Relaxed point defects in Ba2CaBi2 (Cmc21)

Each is one defect in a periodic cell, named by the atoms that it adds and removes. Nearby atoms may have rearranged, and its site needn't be the most stable one. Unless it was free, the lattice is the bulk crystal's, which may come from another functional.

One Ca vacancy (Ba20Bi20Ca9, charge +2), relaxed in r2SCAN+rVV10:
49
Lattice="-2.5845 -9.646 -8.6942 2.5845 -9.646 8.6942 -10.3379 0 8.6942" pbc="T T T"
Ba -2.624 -10.07 -4.38
Ca -5.214 -7.713 -3.05
Bi -2.592 -6.186 -2.339
Ba -2.59 -13.443 -2.188
Bi -5.143 -10.786 -1.838
Ba -7.746 -8.907 0.021
Ba -2.593 -8.831 -0.036
Ca -5.078 -11.492 1.231
Bi -0.083 -11.357 1.276
Ca -10.332 -11.502 1.416
Ca -2.566 -1.848 1.44
Bi -7.654 -13.017 2.084
Bi -5.159 -3.41 2.255
Bi 0.009 -3.406 2.407
Bi -2.622 -17.987 2.481
Bi -5.128 -8.514 2.572
Bi -10.298 -8.411 2.552
Bi -0.05 -8.392 2.565
Ba -5.372 -15.57 2.848
Ba 0.029 -15.365 2.822
Ba -2.654 -5.774 3.007
Ba -7.734 -5.761 3.057
Ba -7.692 -10.372 4.383
Ba -2.504 -10.428 4.365
Ba -5.194 -0.683 4.421
Ca -7.8 -17.484 5.707
Ca -10.291 -7.724 5.714
Ca -5.172 -7.847 5.791
Ca -0.005 -7.845 5.785
Bi -10.36 -15.888 6.416
Bi -5.218 -15.873 6.41
Bi -2.584 -6.271 6.56
Bi -7.733 -6.279 6.669
Bi -10.406 -10.855 6.792
Bi -5.142 -10.943 6.867
Bi -0.009 -10.924 6.938
Bi -7.792 -1.227 6.938
Ba -5.166 -3.874 7.22
Ba -7.804 -13.567 7.275
Ba -2.597 -13.6 7.44
Ba -10.327 -3.916 7.44
Ba -10.327 -18.576 8.679
Ba -2.605 -9.035 8.714
Ba -7.832 -9.174 8.755
Ca -5.154 -11.56 10.046
Bi -7.79 -13.082 10.834
Bi -5.21 -8.528 11.238
Ba -7.687 -5.819 11.478
Ba -7.807 -10.421 13.092

One Ca vacancy (Ba20Bi20Ca9, charge +4), relaxed in r2SCAN+rVV10:
49
Lattice="-2.5845 -9.646 -8.6942 2.5845 -9.646 8.6942 -10.3379 0 8.6942" pbc="T T T"
Ba -2.687 -10.085 -4.322
Ca -5.267 -7.735 -3.007
Ba -2.665 -13.504 -2.323
Bi -2.638 -6.194 -2.327
Bi -5.164 -10.846 -1.792
Ba -0.042 -18.629 0.031
Ba -7.835 -8.943 0.024
Ba -2.659 -8.83 -0.049
Ca -5.242 -11.482 1.26
Bi -0.235 -11.401 1.29
Ca -10.365 -11.551 1.461
Ca -2.63 -1.89 1.48
Bi -7.701 -13.085 2.197
Bi -5.254 -3.445 2.265
Bi -2.658 -18.027 2.529
Bi -0.018 -8.517 2.505
Bi -0.031 -3.457 2.481
Bi -5.162 -8.55 2.557
Bi -10.346 -8.462 2.618
Ba -0.002 -15.458 2.83
Ba -5.44 -15.647 2.935
Ba -2.73 -5.819 2.943
Ba -7.762 -5.814 3.028
Ba -2.55 -10.373 4.429
Ba -7.7 -10.342 4.391
Ba -5.252 -0.749 4.47
Ca -10.335 -7.703 5.743
Ca -7.855 -17.54 5.765
Ca -0.001 -7.911 5.806
Ca -5.206 -7.844 5.762
Bi -10.406 -15.912 6.482
Bi -5.274 -15.905 6.473
Bi -2.595 -6.342 6.467
Bi -7.761 -6.261 6.587
Bi -10.409 -10.855 6.921
Bi -5.168 -10.931 6.864
Bi -0.049 -10.965 6.962
Bi -7.825 -1.292 6.983
Ba -7.83 -13.566 7.106
Ba -5.179 -3.938 7.276
Ba -2.65 -13.626 7.446
Ba -10.369 -3.962 7.534
Ba -7.753 -9.081 8.734
Ba -2.623 -9.013 8.737
Ca -5.2 -11.54 10.011
Bi -8.026 -12.931 10.618
Bi -5.267 -8.58 11.286
Ba -7.683 -5.855 11.562
Ba -7.809 -10.492 13.119

One Ca vacancy (Ba20Bi20Ca9, charge -1, atomic moments summing to 0.6 μB), relaxed in r2SCAN+rVV10:
49
Lattice="-2.5845 -9.646 -8.6942 2.5845 -9.646 8.6942 -10.3379 0 8.6942" pbc="T T T"
Ba -2.66 -10.317 -4.362
Ca -5.146 -7.79 -2.985
Bi -2.575 -6.292 -2.133
Bi -5.166 -10.851 -1.821
Ba -2.555 -13.539 -1.352
Ba -0.013 -18.594 0.016
Ba -7.725 -8.946 0.003
Ba -2.403 -9.179 0.116
Ca -10.339 -11.483 1.322
Ca -5.178 -11.51 1.335
Ca -2.591 -1.84 1.32
Bi -7.771 -13.04 2.104
Bi -2.573 -12.983 2.094
Bi -0.003 -3.365 2.08
Bi -5.141 -3.403 2.151
Bi -2.594 -18.07 2.53
Bi -10.337 -8.444 2.536
Bi -5.149 -8.445 2.532
Bi -0.006 -8.271 2.59
Ba -5.145 -15.375 2.877
Ba -0.005 -15.206 2.918
Ba -2.57 -5.741 2.918
Ba -7.747 -5.721 2.988
Ba -2.473 -10.356 4.291
Ba -7.67 -10.327 4.347
Ba -5.174 -0.665 4.363
Ca -7.785 -17.439 5.653
Ca -10.346 -7.782 5.67
Ca -5.149 -7.825 5.73
Ca -0.01 -7.736 5.71
Bi -5.184 -15.902 6.449
Bi -10.331 -15.879 6.512
Bi -2.594 -6.21 6.539
Bi -7.751 -6.342 6.574
Bi -10.343 -10.912 6.654
Bi -5.155 -10.883 6.871
Bi -0.015 -10.839 6.882
Bi -7.775 -1.186 6.853
Ba -10.318 -3.906 7.226
Ba -2.586 -13.554 7.259
Ba -5.199 -3.902 7.251
Ba -7.773 -13.564 7.362
Ba -2.614 -8.958 8.72
Ba -7.936 -9.206 8.815
Ca -5.148 -11.525 10.05
Bi -7.731 -13.025 10.822
Bi -5.205 -8.449 11.199
Ba -7.767 -5.741 11.594
Ba -7.885 -10.356 12.97

One Ca vacancy (Ba20Bi20Ca9, charge +1, atomic moments summing to 0.6 μB), relaxed in r2SCAN+rVV10:
49
Lattice="-2.5845 -9.646 -8.6942 2.5845 -9.646 8.6942 -10.3379 0 8.6942" pbc="T T T"
Ba -2.634 -10.093 -4.374
Ca -5.181 -7.686 -3.098
Bi -2.589 -6.117 -2.442
Ba -2.62 -13.475 -2.026
Bi -5.143 -10.743 -1.881
Ba -7.693 -8.929 0.033
Ba -2.54 -8.691 0.021
Bi -1.241 -11.958 1.029
Ca -4.878 -11.46 1.163
Ca -10.269 -11.507 1.389
Ca -2.547 -1.844 1.407
Bi -7.545 -12.955 2.034
Bi -5.111 -3.407 2.263
Bi 0.051 -3.368 2.334
Bi -2.609 -17.976 2.443
Ba 0.105 -15.247 2.649
Bi -10.255 -8.469 2.599
Bi -5.104 -8.483 2.597
Bi -0.011 -8.254 2.617
Ba -5.368 -15.583 2.816
Ba -7.725 -5.717 3.094
Ba -2.599 -5.722 3.095
Ba -2.405 -10.367 4.246
Ba -7.634 -10.386 4.386
Ba -5.18 -0.649 4.409
Ca -7.793 -17.485 5.713
Ca -10.32 -7.709 5.715
Ca -5.167 -7.874 5.825
Ca 0.02 -7.809 5.806
Bi -5.205 -15.878 6.394
Bi -10.329 -15.885 6.512
Bi -2.595 -6.276 6.626
Bi -7.735 -6.348 6.726
Bi -5.119 -10.956 6.869
Bi -10.502 -10.902 6.942
Bi -0.015 -10.912 6.915
Bi -7.761 -1.224 6.918
Ba -5.154 -3.86 7.205
Ba -7.795 -13.564 7.407
Ba -2.597 -13.588 7.429
Ba -10.296 -3.905 7.361
Ba -10.295 -18.629 8.707
Ba -2.594 -9.061 8.713
Ba -7.941 -9.275 8.877
Ca -5.11 -11.55 10.072
Bi -7.662 -13.048 10.861
Bi -5.217 -8.5 11.237
Ba -7.648 -5.756 11.547
Ba -7.853 -10.43 13.031

One Ca vacancy (Ba20Bi20Ca9, charge +3, atomic moments summing to 0.4 μB), relaxed in r2SCAN+rVV10:
49
Lattice="-2.5845 -9.646 -8.6942 2.5845 -9.646 8.6942 -10.3379 0 8.6942" pbc="T T T"
Ba -2.685 -10.088 -4.34
Ca -5.266 -7.745 -3.01
Bi -2.64 -6.205 -2.32
Ba -2.656 -13.49 -2.249
Bi -5.179 -10.836 -1.798
Ba -0.042 -18.622 0.027
Ba -7.814 -8.961 0.041
Ba -2.656 -8.858 -0.034
Ca -5.148 -11.514 1.273
Bi -0.202 -11.423 1.299
Ca -10.374 -11.543 1.457
Ca -2.623 -1.881 1.467
Bi -7.695 -13.056 2.161
Bi -5.23 -3.441 2.254
Bi -2.671 -18.023 2.519
Bi -0.048 -8.493 2.53
Bi -0.035 -3.448 2.468
Bi -5.176 -8.533 2.56
Bi -10.352 -8.447 2.588
Ba -0.021 -15.429 2.833
Ba -5.419 -15.61 2.928
Ba -7.789 -5.79 3.018
Ba -2.717 -5.813 2.962
Ba -2.564 -10.413 4.395
Ba -7.72 -10.348 4.385
Ba -5.251 -0.74 4.452
Ca -10.34 -7.724 5.729
Ca -7.851 -17.535 5.755
Ca -0.021 -7.897 5.79
Ca -5.214 -7.843 5.76
Bi -10.407 -15.916 6.471
Bi -5.271 -15.912 6.473
Bi -2.61 -6.323 6.495
Bi -7.772 -6.273 6.606
Bi -10.419 -10.867 6.879
Bi -5.172 -10.932 6.867
Bi -0.054 -10.954 6.955
Bi -7.831 -1.285 6.974
Ba -7.838 -13.565 7.171
Ba -5.19 -3.927 7.273
Ba -2.651 -13.615 7.437
Ba -10.373 -3.961 7.508
Ba -7.786 -9.106 8.738
Ba -2.634 -9.023 8.731
Ca -5.194 -11.554 10.024
Bi -7.929 -13.019 10.705
Bi -5.254 -8.563 11.275
Ba -7.698 -5.842 11.547
Ba -7.828 -10.487 13.113

One Ca vacancy (Ba40Bi40Ca19, charge -2), relaxed in r2SCAN+rVV10:
99
Lattice="0 0 -17.3884 12.9224 9.646 -8.6942 12.9224 -9.646 -8.6942" pbc="T T T"
Bi 23.257 1.224 -32.233
Ba 20.673 -0.684 -30.385
Ca 23.267 1.879 -29.092
Ca 18.058 1.807 -29.002
Bi 20.665 3.388 -28.269
Bi 18.097 -1.244 -27.865
Bi 23.275 -1.178 -27.873
Ba 18.077 5.744 -27.5
Ba 15.435 -3.886 -27.386
Ba 20.666 0.683 -26.052
Ba 12.93 -8.951 -26.026
Ba 15.264 0.371 -25.945
Ca 18.123 -1.873 -24.694
Ca 23.284 -1.843 -24.723
Bi 20.726 -3.405 -23.902
Bi 10.322 -3.349 -23.94
Bi 15.532 -3.349 -23.939
Bi 12.928 6.304 -23.93
Bi 18.073 1.201 -23.555
Bi 23.268 1.212 -23.527
Bi 12.927 1.394 -23.461
Ba 12.924 -5.535 -23.221
Ba 10.347 3.882 -23.193
Ba 15.505 3.879 -23.202
Ba 18.081 -5.711 -23.141
Ba 10.468 -0.692 -21.803
Ba 15.391 -0.691 -21.8
Ba 20.66 -0.682 -21.698
Ba 12.927 8.997 -21.7
Ca 7.793 1.849 -20.409
Ca 12.929 1.919 -20.36
Ca 18.064 1.851 -20.411
Ca 23.256 1.856 -20.375
Bi 12.929 -6.216 -19.608
Bi 5.184 3.399 -19.604
Bi 20.673 3.399 -19.608
Bi 10.331 3.453 -19.563
Bi 15.528 3.455 -19.569
Bi 7.77 -1.194 -19.212
Bi 12.928 -1.177 -19.183
Bi 18.086 -1.19 -19.213
Bi 23.262 -1.206 -19.192
Ba 10.324 -3.848 -18.881
Ba 15.535 -3.848 -18.884
Ba 7.749 5.749 -18.772
Ba 12.929 5.777 -18.784
Ba 18.107 5.752 -18.78
Ba 12.931 -8.913 -17.366
Ba 5.199 0.705 -17.364
Ba 10.339 0.716 -17.373
Ba 15.518 0.718 -17.375
Ba 20.654 0.704 -17.363
Ca 7.765 -1.84 -16.063
Ca 18.092 -1.838 -16.064
Ca 2.599 -1.831 -16.036
Ca 12.929 -1.834 -16.044
Ca 23.256 -1.83 -16.037
Bi 10.339 -3.417 -15.316
Bi 15.518 -3.417 -15.321
Bi 20.673 -3.376 -15.251
Bi 5.182 -3.377 -15.246
Bi 12.929 6.246 -15.206
Bi 12.928 1.241 -14.885
Bi 2.599 1.224 -14.845
Bi 7.76 1.213 -14.819
Bi 18.101 1.215 -14.816
Ba 7.75 -5.752 -14.474
Ba 18.104 -5.749 -14.464
Ba 12.926 -5.714 -14.423
Ba 10.351 3.883 -14.391
Ba 15.502 3.884 -14.388
Ba 15.526 -0.753 -13.026
Ba 5.181 -0.679 -12.996
Ba 10.33 -0.749 -13.03
Ba 12.929 8.965 -12.984
Ca 12.929 1.779 -11.698
Ca 2.591 1.879 -11.704
Ca 7.799 1.808 -11.617
Bi 12.929 -6.288 -10.892
Bi 5.194 3.389 -10.884
Bi 10.369 3.315 -10.772
Bi 15.488 3.316 -10.769
Bi 12.927 -1.306 -10.688
Bi 2.584 -1.177 -10.485
Bi 7.761 -1.243 -10.475
Ba 7.782 5.745 -10.115
Ba 12.926 5.71 -10.08
Ba 10.418 -3.89 -10
Ba 5.19 0.691 -8.659
Ba 10.59 0.376 -8.55
Ca 7.732 -1.872 -7.306
Ca 2.574 -1.842 -7.335
Bi 5.129 -3.406 -6.517
Bi 7.784 1.206 -6.168
Bi 2.589 1.214 -6.139
Ba 7.771 -5.71 -5.75
Ba 5.193 -0.684 -4.312
Ca 2.601 1.855 -2.987
Bi 2.595 -1.208 -1.802

One interstitial Ba atom (Ba21Bi20Ca10, charge +2), loosely relaxed in r2SCAN+rVV10:
51
Lattice="-2.5845 -9.646 -8.6942 2.5845 -9.646 8.6942 -10.3379 0 8.6942" pbc="T T T"
Ba -2.439 -10.389 -4.374
Ca -5.167 -7.938 -2.969
Bi -2.59 -6.406 -2.043
Bi -5.227 -11.044 -1.807
Ba -2.388 -13.743 -1.136
Ba -2.565 -9.464 -0.067
Ba -0.017 -18.583 -0.025
Ba -7.779 -9.045 0.022
Ca -2.568 -1.839 1.113
Ca -10.373 -11.552 1.347
Ca -5.217 -11.686 1.402
Ca 0.098 -11.621 1.402
Ba -2.613 -6.129 1.531
Bi -5.098 -3.49 2.016
Bi -0.07 -3.522 2
Bi -7.82 -13.138 2.274
Bi -2.546 -13.124 2.288
Bi -5.144 -8.569 2.43
Bi -0.03 -8.513 2.401
Bi -2.559 -18.231 2.582
Bi -10.347 -8.5 2.551
Ba -5.17 -15.507 2.903
Ba -7.714 -5.868 2.855
Ba 0.032 -15.497 3.052
Ba -2.589 -10.322 4.31
Ba -5.313 -0.688 4.337
Ba -7.726 -10.374 4.387
Ba -2.583 -3.795 4.443
Ca -0.094 -7.75 5.543
Ca -5.088 -7.772 5.57
Ca -7.751 -17.483 5.662
Ca -10.319 -7.906 5.76
Bi -10.355 -15.984 6.377
Bi -7.74 -6.338 6.404
Bi -5.143 -15.997 6.469
Bi -0.009 -10.836 6.747
Bi -2.597 -6.262 6.737
Bi -5.143 -10.876 6.838
Bi -10.29 -11.035 6.87
Bi -7.766 -1.246 6.89
Ba -2.636 -13.522 7.008
Ba -10.29 -3.877 6.998
Ba -7.72 -13.648 7.253
Ba -5.369 -4.018 7.525
Ba -2.589 -9.061 8.704
Ba -7.707 -9.008 8.658
Ca -5.174 -11.604 9.984
Bi -7.699 -13.178 10.92
Bi -5.178 -8.511 11.188
Ba -7.803 -5.846 11.557
Ba -7.751 -10.312 13.022

One interstitial Ba atom (Ba21Bi20Ca10, atomic moments summing to 0.5 μB), relaxed in r2SCAN+rVV10:
51
Lattice="-2.5845 -9.646 -8.6942 2.5845 -9.646 8.6942 -10.3379 0 8.6942" pbc="T T T"
Ba -2.513 -10.358 -4.326
Ca -5.184 -7.857 -2.968
Bi -2.624 -6.287 -2.028
Bi -5.191 -10.945 -1.769
Ba -2.403 -13.604 -1.141
Ba -0.005 -18.472 -0.004
Ba -2.589 -9.276 -0.02
Ba -7.792 -8.87 0.046
Ca -2.505 -1.752 1.153
Ca -5.243 -11.575 1.428
Ca 0.08 -11.51 1.447
Ca -10.396 -11.439 1.41
Ba -2.645 -5.98 1.589
Bi -5.098 -3.297 1.83
Bi -0.083 -3.435 2.085
Bi -2.561 -13.01 2.322
Bi -7.833 -13.024 2.352
Bi -5.164 -8.448 2.48
Bi -0.042 -8.4 2.476
Bi -2.548 -18.127 2.6
Bi -10.352 -8.371 2.585
Ba -5.186 -15.478 2.77
Ba -7.573 -5.656 2.994
Ba 0.024 -15.407 3.068
Ba -2.608 -10.196 4.336
Ba -7.728 -10.19 4.411
Ba -5.254 -0.727 4.354
Ba -2.779 -3.875 4.57
Ca -0.124 -7.602 5.641
Ca -5.024 -7.532 5.63
Ca -7.732 -17.402 5.653
Ca -10.368 -7.8 5.772
Bi -10.329 -15.868 6.408
Bi -5.149 -15.874 6.411
Bi -7.787 -6.254 6.497
Bi -5.185 -10.75 6.841
Bi 0.007 -10.725 6.758
Ba -2.645 -13.404 6.925
Bi -10.293 -10.897 6.927
Bi -7.786 -1.133 6.948
Bi -2.549 -6.18 7.103
Ba -10.311 -3.789 7.076
Ba -7.723 -13.521 7.209
Ba -5.375 -3.896 7.516
Ba -7.741 -8.905 8.696
Ba -2.601 -9.106 8.782
Ca -5.214 -11.51 9.975
Bi -7.713 -13.099 10.921
Bi -5.2 -8.457 11.221
Ba -7.824 -5.743 11.593
Ba -7.76 -10.221 13.039

One interstitial Ba atom (Ba21Bi20Ca10, charge +1, atomic moments summing to 0.3 μB), relaxed in r2SCAN+rVV10:
51
Lattice="-2.5845 -9.646 -8.6942 2.5845 -9.646 8.6942 -10.3379 0 8.6942" pbc="T T T"
Ba -2.501 -10.354 -4.313
Ca -5.177 -7.834 -2.96
Bi -2.612 -6.286 -2.019
Bi -5.258 -10.926 -1.768
Ba -2.398 -13.604 -1.155
Ba -0.031 -18.478 0.002
Ba -2.592 -9.328 -0.026
Ba -7.782 -8.892 0.051
Ca -2.545 -1.754 1.146
Ca -5.238 -11.573 1.432
Ca 0.086 -11.506 1.433
Ca -10.382 -11.443 1.402
Ba -2.649 -5.965 1.565
Bi -0.077 -3.434 2.049
Bi -5.104 -3.315 1.956
Bi -7.829 -13.029 2.342
Bi -2.558 -13.005 2.298
Bi -5.169 -8.448 2.473
Bi -0.045 -8.392 2.46
Bi -2.55 -18.14 2.61
Bi -10.354 -8.384 2.581
Ba -5.171 -15.439 2.803
Ba -7.629 -5.705 2.966
Ba 0.008 -15.393 3.065
Ba -2.589 -10.216 4.332
Ba -5.304 -0.641 4.345
Ba -7.731 -10.204 4.41
Ba -2.646 -3.811 4.572
Ca -5.04 -7.565 5.619
Ca -0.117 -7.643 5.628
Ca -7.758 -17.386 5.667
Ca -10.353 -7.794 5.778
Bi -10.356 -15.878 6.405
Bi -5.154 -15.888 6.429
Bi -7.768 -6.248 6.482
Bi -5.177 -10.738 6.843
Bi -0.002 -10.75 6.762
Bi -10.289 -10.898 6.913
Bi -7.773 -1.133 6.936
Ba -2.652 -13.406 7.006
Bi -2.555 -6.177 7.01
Ba -10.291 -3.783 7.057
Ba -7.721 -13.532 7.225
Ba -5.373 -3.925 7.555
Ba -7.717 -8.915 8.696
Ba -2.586 -9.073 8.773
Ca -5.206 -11.504 9.983
Bi -7.713 -13.091 10.923
Bi -5.203 -8.435 11.217
Ba -7.817 -5.75 11.583
Ba -7.77 -10.221 13.048

One interstitial Bi atom (Ba20Bi21Ca10, charge -3), loosely relaxed in r2SCAN+rVV10:
51
Lattice="-2.5845 -9.646 -8.6942 2.5845 -9.646 8.6942 -10.3379 0 8.6942" pbc="T T T"
Ba -2.483 -10.372 -4.268
Ca -5.16 -7.73 -2.985
Bi -2.627 -6.1 -2.267
Bi -5.117 -10.746 -1.794
Ba -2.44 -13.462 -1.376
Ba -7.73 -8.996 0.102
Ba -2.584 -8.724 0.073
Ba 0.038 -18.835 0.198
Ca -5.046 -11.421 1.328
Ca -2.688 -1.8 1.383
Ca -10.296 -11.581 1.644
Ca 0.013 -11.291 1.571
Bi -7.555 -13.034 1.885
Bi -0.148 -3.388 1.864
Bi -5.237 -3.348 2.234
Bi -2.525 -12.981 2.281
Bi -2.63 -18.044 2.577
Bi -10.322 -8.364 2.584
Bi -5.177 -8.379 2.594
Bi -0.02 -8.3 2.742
Ba -0.001 -15.4 2.818
Ba -7.78 -5.723 2.92
Ba -5.153 -15.305 3.005
Ba -2.572 -5.677 2.983
Ba -5.17 -0.622 4.445
Ba -7.791 -10.381 4.451
Ba -2.611 -10.217 4.455
Bi -10.304 -12.636 4.83
Ca -5.203 -7.727 5.731
Ca -10.34 -7.638 5.734
Ca -7.743 -17.399 5.862
Ca -0.005 -7.732 5.886
Bi -2.6 -6.18 6.536
Bi -7.735 -6.107 6.487
Bi -5.163 -15.833 6.609
Bi -10.329 -16.087 6.838
Bi -0.098 -10.796 6.94
Bi -5.197 -10.757 6.992
Bi -7.726 -1.178 7.003
Ba -10.365 -3.769 7.141
Ba -5.117 -3.775 7.178
Ba -2.618 -13.456 7.332
Bi -10.336 -10.38 7.3
Ba -7.898 -13.466 7.352
Ba -2.632 -8.857 8.788
Ba -7.763 -8.714 8.855
Ca -5.229 -11.408 10.128
Bi -7.777 -12.951 11.042
Bi -5.141 -8.377 11.381
Ba -7.769 -5.694 11.625
Ba -7.753 -10.153 13.216

One interstitial Bi atom (Ba20Bi21Ca10, charge -1), relaxed in r2SCAN+rVV10:
51
Lattice="-2.5845 -9.646 -8.6942 2.5845 -9.646 8.6942 -10.3379 0 8.6942" pbc="T T T"
Ba -2.612 -10.201 -4.31
Ca -5.337 -7.851 -3.127
Bi -2.73 -6.309 -2.784
Bi -5.208 -10.824 -1.837
Ba -2.599 -13.44 -1.61
Ba -0.043 -18.727 -0.029
Ba -7.786 -9.029 0
Ba -2.589 -8.73 0.001
Bi -1.472 -5.36 -0.041
Ca -2.438 -2.283 1.124
Ca -10.469 -11.647 1.305
Ca -5.155 -11.507 1.278
Ca -0.026 -11.447 1.36
Bi -2.591 -13.082 2.004
Bi -7.777 -13.047 2.086
Bi -5.247 -3.384 2.125
Bi -2.616 -18.238 2.446
Ba -0.07 -15.517 2.477
Bi -10.359 -8.532 2.47
Bi -5.183 -8.511 2.548
Bi -0.036 -8.45 2.625
Bi 0.007 -3.52 2.62
Ba -7.731 -5.853 2.728
Ba -5.166 -15.421 2.782
Ba -2.766 -5.738 3.188
Ba -2.594 -10.465 4.345
Ba -7.799 -10.354 4.341
Ba -5.176 -0.755 4.302
Ca -7.719 -17.417 5.705
Ca -5.125 -7.868 5.716
Ca -10.334 -7.735 5.66
Ca -0.073 -7.737 5.737
Ba -10.27 -3.737 6.195
Bi -7.684 -6.225 6.252
Bi -5.19 -15.834 6.521
Bi -10.335 -15.909 6.594
Bi -2.625 -6.266 6.745
Bi -0.007 -10.83 6.792
Bi -7.767 -1.192 6.843
Bi -5.211 -10.898 6.898
Bi -10.335 -10.757 6.919
Ba -5.195 -3.89 7.238
Ba -2.428 -13.665 7.327
Ba -7.772 -13.5 7.34
Ba -2.55 -9.158 8.728
Ba -7.814 -8.768 8.679
Ca -5.253 -11.5 10.049
Bi -7.806 -13.06 10.978
Bi -5.173 -8.421 11.214
Ba -7.735 -5.765 11.721
Ba -7.77 -10.128 12.997

One interstitial Bi atom (Ba20Bi21Ca10, charge +1), relaxed in r2SCAN+rVV10:
51
Lattice="-2.5845 -9.646 -8.6942 2.5845 -9.646 8.6942 -10.3379 0 8.6942" pbc="T T T"
Ba -2.603 -10.383 -4.379
Ca -5.221 -7.823 -3.089
Bi -2.61 -6.277 -2.366
Bi -5.21 -10.878 -1.888
Ba -2.609 -13.529 -1.431
Ba -0.02 -18.596 -0.065
Ba -7.771 -8.983 -0.047
Ba -2.728 -8.987 -0.028
Bi -0.648 -6.185 0.558
Ca -10.362 -11.556 1.206
Ca -2.608 -1.922 1.175
Ca -5.21 -11.547 1.28
Ca -0.002 -11.509 1.305
Bi -5.254 -3.331 1.999
Bi -7.792 -13.068 2.074
Bi -2.595 -13.049 2.1
Bi -0.049 -3.531 2.091
Bi -2.585 -18.167 2.459
Bi -10.401 -8.534 2.455
Bi -5.213 -8.506 2.51
Bi -0.032 -8.469 2.61
Ba -7.774 -5.806 2.705
Ba -0.036 -15.464 2.78
Ba -5.176 -15.417 2.818
Ba -2.932 -5.675 3.154
Ba -7.809 -10.382 4.33
Ba -5.191 -0.711 4.29
Ba -2.684 -10.392 4.356
Ca -7.743 -17.394 5.64
Ca -10.333 -7.792 5.612
Ca -5.177 -7.855 5.677
Ca -0.084 -7.729 5.743
Bi -7.699 -6.204 6.182
Bi -10.358 -15.874 6.455
Bi -5.177 -15.87 6.45
Bi -0.021 -10.833 6.746
Bi -2.645 -6.247 6.652
Ba -10.247 -3.811 6.704
Bi -7.759 -1.168 6.794
Bi -5.254 -10.871 6.86
Bi -10.374 -10.815 6.877
Ba -2.604 -13.552 7.181
Ba -5.213 -3.9 7.209
Ba -7.776 -13.538 7.315
Ba -7.831 -8.752 8.626
Ba -2.625 -9.048 8.703
Ca -5.294 -11.464 9.999
Bi -7.803 -13.061 10.962
Bi -5.212 -8.401 11.167
Ba -7.696 -5.742 11.642
Ba -7.725 -10.205 13.009

One interstitial Bi atom (Ba20Bi21Ca10, charge +3), relaxed in r2SCAN+rVV10:
51
Lattice="-2.5845 -9.646 -8.6942 2.5845 -9.646 8.6942 -10.3379 0 8.6942" pbc="T T T"
Ba -2.584 -10.719 -4.372
Ca -5.099 -7.914 -2.959
Bi -2.494 -6.252 -2.042
Bi -5.133 -10.961 -1.809
Ba -2.59 -13.652 -1.206
Ba -7.732 -9.091 0.024
Ba -2.682 -9.15 0.06
Bi -0.022 -6.238 0.116
Ca -10.342 -11.651 1.137
Ca -2.61 -1.957 1.125
Ca -5.158 -11.597 1.39
Ca 0.007 -11.588 1.456
Bi -0.031 -3.671 1.843
Bi -7.746 -13.113 2.048
Bi -5.18 -3.45 2.076
Bi -2.558 -13.089 2.315
Bi -10.38 -8.656 2.521
Bi -0.034 -8.368 2.512
Bi -2.498 -18.241 2.563
Bi -5.235 -8.53 2.605
Ba -7.77 -5.871 2.798
Ba 0.009 -15.541 2.874
Ba -5.123 -15.439 2.995
Ba -2.816 -5.796 3.008
Ba -5.099 -0.763 4.339
Ba -7.796 -10.568 4.395
Ba -2.685 -10.311 4.444
Ca -10.387 -8.007 5.609
Ca -7.644 -17.415 5.723
Ca -0.033 -7.665 5.727
Ca -5.265 -7.862 5.776
Ba -10.365 -3.583 6.282
Bi -10.285 -15.893 6.521
Bi -2.668 -6.267 6.503
Bi -5.066 -15.944 6.581
Bi -7.91 -6.254 6.569
Bi -0.019 -10.743 6.742
Bi -7.718 -1.202 6.766
Bi -5.2 -10.904 6.947
Bi -10.364 -10.958 6.972
Ba -2.62 -13.51 7.2
Ba -5.163 -3.905 7.225
Ba -7.695 -13.623 7.486
Ba -10.316 -18.642 8.65
Ba -7.69 -9.093 8.725
Ba -2.574 -8.949 8.737
Ca -5.165 -11.516 10.141
Bi -7.749 -13.039 11.128
Bi -5.115 -8.402 11.215
Ba -7.573 -5.735 11.724
Ba -7.688 -10.005 13.03

One interstitial Bi atom (Ba20Bi21Ca10, charge -2, atomic moments summing to 0.5 μB), loosely relaxed in r2SCAN+rVV10:
51
Lattice="-2.5845 -9.646 -8.6942 2.5845 -9.646 8.6942 -10.3379 0 8.6942" pbc="T T T"
Ba -2.588 -10.394 -4.337
Ca -5.171 -7.705 -3.085
Bi -2.573 -6.192 -2.297
Bi -5.161 -10.505 -1.536
Ba -2.679 -13.556 -1.413
Ba -0.002 -18.696 0.002
Ba -7.772 -8.809 -0.007
Ba -2.571 -8.793 0.043
Ca -10.256 -11.505 1.257
Ca -0.052 -11.488 1.338
Ca -5.165 -11.415 1.481
Ca -2.552 -1.953 1.541
Bi -5.281 -3.443 1.848
Bi 0.144 -3.464 1.888
Bi -7.716 -13.054 2.183
Bi -2.605 -13.03 2.227
Bi -2.568 -18.059 2.47
Bi -10.341 -8.442 2.499
Bi -5.201 -8.383 2.599
Bi 0.03 -8.444 2.581
Ba -5.177 -15.459 2.756
Ba -0.026 -15.425 2.838
Ba -7.744 -5.727 2.909
Ba -2.591 -5.727 2.955
Ba -5.136 -0.73 4.335
Ba -7.788 -10.299 4.365
Ba -2.58 -10.262 4.425
Bi -2.578 -2.929 4.824
Ca -7.761 -17.448 5.61
Ca -10.369 -7.793 5.638
Ca -5.186 -7.818 5.763
Ca 0.023 -7.839 5.759
Bi -5.211 -15.843 6.349
Bi -10.334 -15.902 6.509
Bi -7.771 -6.255 6.453
Bi -2.579 -6.487 6.664
Bi -5.245 -10.877 6.831
Bi -7.719 -1.181 6.822
Bi 0.035 -10.895 6.91
Bi -10.371 -10.832 6.893
Ba -2.605 -13.508 7.094
Ba -7.788 -13.526 7.212
Ba -10.307 -3.866 7.151
Ba -5.086 -3.905 7.254
Ba -7.799 -8.943 8.691
Ba -2.56 -9.214 8.774
Ca -5.252 -11.523 9.97
Bi -7.81 -13.067 10.813
Bi -5.221 -8.475 11.171
Ba -7.747 -5.74 11.6
Ba -7.761 -10.358 13.048
